Relaxed structures: Ti3C2F

In Ti3C2F, one C atom in 8 was replaced by N, P or As. All runs used one cell of 24 atoms, in which the atoms and the lattice relaxed.

N substituting for C in Ti3C2F (P-4m2), 1 in 8, relaxed in PBEsol:
24
Lattice="0 5.8 0 -5.8022 0 0 2.9011 2.9 7.8856" pbc="T T T"
Ti -4.352 2.9 1.517
Ti -4.352 5.8 1.517
Ti -1.451 2.9 1.646
Ti -1.451 5.8 1.673
C -2.919 1.448 2.395
C 0.018 1.448 2.395
C -2.919 4.352 2.395
C 0.018 4.352 2.395
Ti -2.902 2.9 3.941
Ti 0 2.9 3.941
Ti -2.941 5.8 3.96
Ti 0.04 5.8 3.96
C -1.451 2.9 5.545
C 1.451 2.9 5.45
C -1.451 5.8 5.495
N 1.451 5.8 5.495
Ti -2.867 4.343 6.296
Ti -0.034 4.343 6.296
Ti -2.867 7.257 6.296
Ti -0.034 7.257 6.296
F 0.16 2.9 7.884
F 2.741 2.9 7.884
F 0.172 5.8 7.863
F 2.729 5.8 7.863

P substituting for C in Ti3C2F (P-4m2), 1 in 8, relaxed in PBEsol:
24
Lattice="0 5.8122 0 -6.01 0 0 3.005 2.9061 7.9449" pbc="T T T"
F -2.836 2.906 0.023
F -0.169 2.906 0.023
F -2.856 5.812 0.003
F -0.149 5.812 0.003
Ti -4.507 2.906 1.501
Ti -4.507 5.812 1.567
Ti -1.502 5.812 1.588
Ti -1.502 2.906 1.71
C -3.017 1.464 2.386
C 0.012 1.464 2.386
C -3.017 4.348 2.386
C 0.012 4.348 2.386
Ti -2.853 5.812 3.856
Ti -0.152 5.812 3.856
Ti -3.049 2.906 4
Ti 0.044 2.906 4
C -1.502 2.906 5.528
C 1.502 2.906 5.517
P 1.502 5.812 5.463
C -1.502 5.812 5.609
Ti -2.861 4.33 6.414
Ti -0.144 4.33 6.414
Ti -2.861 7.294 6.414
Ti -0.144 7.294 6.414

As substituting for C in Ti3C2F (P-4m2), 1 in 8, relaxed in PBEsol:
24
Lattice="0 5.7698 0 -6.1033 0 0 3.0517 2.8849 7.9809" pbc="T T T"
F -2.868 2.885 0.023
F -0.184 2.885 0.023
F -2.92 5.77 0.007
F -0.132 5.77 0.007
Ti -4.577 2.885 1.511
Ti -1.526 5.77 1.549
Ti -4.578 5.77 1.622
Ti -1.526 2.885 1.759
C -3.068 1.456 2.393
C 0.017 1.456 2.393
C -3.068 4.314 2.393
C 0.017 4.314 2.393
Ti -2.817 5.77 3.832
Ti -0.235 5.77 3.832
Ti -3.107 2.885 4.027
Ti 0.056 2.885 4.027
As 1.526 5.77 5.398
C -1.526 2.885 5.551
C 1.526 2.885 5.566
C -1.526 5.77 5.657
Ti -2.865 4.295 6.461
Ti -0.187 4.295 6.461
Ti -2.865 7.244 6.461
Ti -0.187 7.244 6.461
